Relaxed structures: Fm-3m HfC(100) on Fm-3m Cu(111)

6 cells of HfC(100) on 12 of Cu(111), with [01-3] along [10-1]; the film is strained by +5.0% and −2.0% in the plane and −0.2% along its normal. The learned potential PET-MAD placed the film on the substrate, for up to three pairs of terminations. DFT then relaxed up to 6 Å on each side of the interface, with the rest of the substrate held and the rest of the film rigid, and the same atoms of each slab alone.

The interface (30 C, 72 Cu and 30 Hf atoms), relaxed in r2SCAN+rVV10:
132
Lattice="-7.5718 0 0 2.5239 -8.7432 0 0 0 35.84" pbc="T T F"
Cu -3.785 -8.019 7.113
Cu -1.261 -8.019 7.113
Cu 1.263 -8.019 7.113
Cu -5.047 -5.834 7.113
Cu -2.523 -5.834 7.113
Cu 0.001 -5.834 7.113
Cu -6.309 -3.648 7.113
Cu -3.785 -3.648 7.113
Cu -1.261 -3.648 7.113
Cu -5.047 -1.462 7.113
Cu -2.523 -1.462 7.113
Cu 0.001 -1.462 7.113
Cu -5.048 -7.291 9.141
Cu -2.524 -7.291 9.141
Cu 0 -7.291 9.141
Cu -3.786 -5.106 9.141
Cu -1.262 -5.106 9.141
Cu 1.262 -5.106 9.141
Cu -5.048 -2.92 9.141
Cu -2.524 -2.92 9.141
Cu 0 -2.92 9.141
Cu -6.31 -0.734 9.141
Cu -3.786 -0.734 9.141
Cu -1.262 -0.734 9.141
Cu -5.043 -8.741 11.173
Cu -2.519 -8.741 11.173
Cu 0.005 -8.741 11.173
Cu -3.781 -6.555 11.173
Cu -1.257 -6.555 11.173
Cu 1.267 -6.555 11.173
Cu -5.043 -4.369 11.173
Cu -2.519 -4.369 11.173
Cu 0.005 -4.369 11.173
Cu -6.305 -2.184 11.173
Cu -3.781 -2.184 11.173
Cu -1.257 -2.184 11.173
Cu -3.765 -8.023 13.2
Cu 1.26 -8.004 13.188
Cu -5.046 -5.808 13.21
Cu -2.511 -5.83 13.201
Cu -6.289 -3.654 13.234
Cu -3.792 -3.641 13.219
Cu -1.248 -3.642 13.207
Cu -5.019 -1.46 13.242
Cu -2.539 -1.462 13.2
Cu 0.026 -1.465 13.21
Cu -1.224 -8.027 13.261
Cu 0.028 -5.841 13.267
Cu -1.293 -0.739 15.133
Cu -5.051 -7.264 15.152
Cu -2.499 -7.312 15.229
Cu -3.774 -5.088 15.243
Cu -1.253 -5.1 15.238
Cu -2.546 -2.933 15.219
Cu -5.062 -2.91 15.337
Cu 0.05 -2.942 15.265
Cu -6.252 -0.76 15.284
Cu 0.059 -7.315 15.44
Cu 1.269 -5.118 15.408
Cu -3.772 -0.719 15.433
Cu 2.443 -8.721 17.014
Cu -3.84 -6.58 17.139
Cu -1.27 -2.157 17.081
Cu -1.312 -6.528 17.266
Cu -2.523 -4.372 17.312
Cu -4.981 -4.352 17.382
Cu -0.109 -4.402 17.41
Cu -3.784 -2.27 17.375
Cu -2.601 -8.61 17.521
Cu 1.352 -6.537 17.631
Cu -6.45 -2.131 17.613
Cu -2.508 -0.13 17.622
C -1.057 -4.954 19.497
C -3.999 -3.508 19.468
Hf -5.046 -8.607 19.633
C -2.739 -7.894 19.559
C -5.706 -6.427 19.619
Hf -3.368 -5.697 19.645
Hf -1.687 -2.775 19.633
C -6.919 -2.052 19.62
C -2.324 -0.578 19.617
Hf -0.434 -7.148 19.715
Hf -6.313 -4.235 19.703
Hf -4.629 -1.323 19.722
C -5.048 -8.605 21.872
Hf -2.747 -7.877 21.918
C -0.434 -7.143 21.898
Hf -5.682 -6.424 21.909
C -3.364 -5.687 21.863
Hf -1.064 -4.958 21.923
C -6.314 -4.235 21.894
Hf -3.992 -3.51 21.926
C -1.696 -2.785 21.864
Hf -6.946 -2.047 21.908
C -4.629 -1.325 21.901
Hf -2.313 -0.594 21.91
Hf -5.053 -8.607 24.197
C -2.738 -7.877 24.197
Hf -0.426 -7.15 24.197
C -5.683 -6.42 24.197
Hf -3.37 -5.693 24.197
C -1.056 -4.962 24.197
Hf -6.315 -4.236 24.197
C -4 -3.505 24.197
Hf -1.688 -2.778 24.197
C -6.945 -2.048 24.197
Hf -4.632 -1.321 24.197
C -2.318 -0.591 24.197
C -5.058 -8.607 26.519
Hf -2.736 -7.876 26.47
C -0.43 -7.15 26.519
Hf -5.68 -6.419 26.47
C -3.375 -5.692 26.519
Hf -1.053 -4.962 26.47
C -6.32 -4.235 26.519
Hf -3.998 -3.504 26.47
C -1.692 -2.778 26.519
Hf -6.942 -2.047 26.47
C -4.637 -1.321 26.519
Hf -2.315 -0.59 26.47
Hf -5.054 -8.605 28.716
Hf -0.427 -7.148 28.716
Hf -3.372 -5.691 28.716
Hf -6.316 -4.234 28.716
Hf -1.689 -2.777 28.716
Hf -4.634 -1.319 28.716
C -2.742 -7.878 28.79
C -5.686 -6.42 28.79
C -1.059 -4.963 28.79
C -4.004 -3.506 28.79
C -6.948 -2.049 28.79
C -2.321 -0.592 28.79

The strained slab of Fm-3m HfC(100) alone (30 C and 30 Hf atoms), relaxed in r2SCAN+rVV10:
60
Lattice="-7.5718 0 0 2.5239 -8.7432 0 0 0 22.4" pbc="T T F"
C -2.754 -7.866 6.613
C -5.698 -6.409 6.613
C -1.071 -4.952 6.613
C -4.016 -3.495 6.613
C -6.96 -2.038 6.613
C -2.333 -0.58 6.613
Hf -5.065 -8.594 6.675
Hf -0.438 -7.137 6.675
Hf -3.382 -5.68 6.675
Hf -6.327 -4.223 6.675
Hf -1.7 -2.765 6.675
Hf -4.644 -1.308 6.675
C -5.066 -8.595 8.882
Hf -2.751 -7.866 8.911
C -0.438 -7.137 8.882
Hf -5.696 -6.409 8.911
C -3.383 -5.68 8.882
Hf -1.069 -4.951 8.911
C -6.328 -4.223 8.882
Hf -4.013 -3.494 8.911
C -1.7 -2.766 8.882
Hf -6.958 -2.037 8.911
C -4.645 -1.309 8.882
Hf -2.331 -0.58 8.911
Hf -5.065 -8.595 11.201
C -2.751 -7.865 11.2
Hf -0.438 -7.138 11.201
C -5.695 -6.408 11.2
Hf -3.382 -5.681 11.201
C -1.068 -4.95 11.2
Hf -6.327 -4.223 11.201
C -4.013 -3.493 11.2
Hf -1.7 -2.766 11.201
C -6.957 -2.036 11.2
Hf -4.644 -1.309 11.201
C -2.33 -0.579 11.2
C -5.07 -8.595 13.523
Hf -2.748 -7.864 13.474
C -0.443 -7.138 13.523
Hf -5.692 -6.407 13.474
C -3.387 -5.68 13.523
Hf -1.065 -4.95 13.474
C -6.332 -4.223 13.523
Hf -4.01 -3.492 13.474
C -1.705 -2.766 13.523
Hf -6.954 -2.035 13.474
C -4.649 -1.309 13.523
Hf -2.327 -0.578 13.474
Hf -5.066 -8.593 15.72
Hf -0.439 -7.136 15.72
Hf -3.384 -5.679 15.72
Hf -6.328 -4.222 15.72
Hf -1.701 -2.765 15.72
Hf -4.646 -1.307 15.72
C -2.754 -7.866 15.794
C -5.698 -6.408 15.794
C -1.071 -4.951 15.794
C -4.016 -3.494 15.794
C -6.96 -2.037 15.794
C -2.333 -0.58 15.794
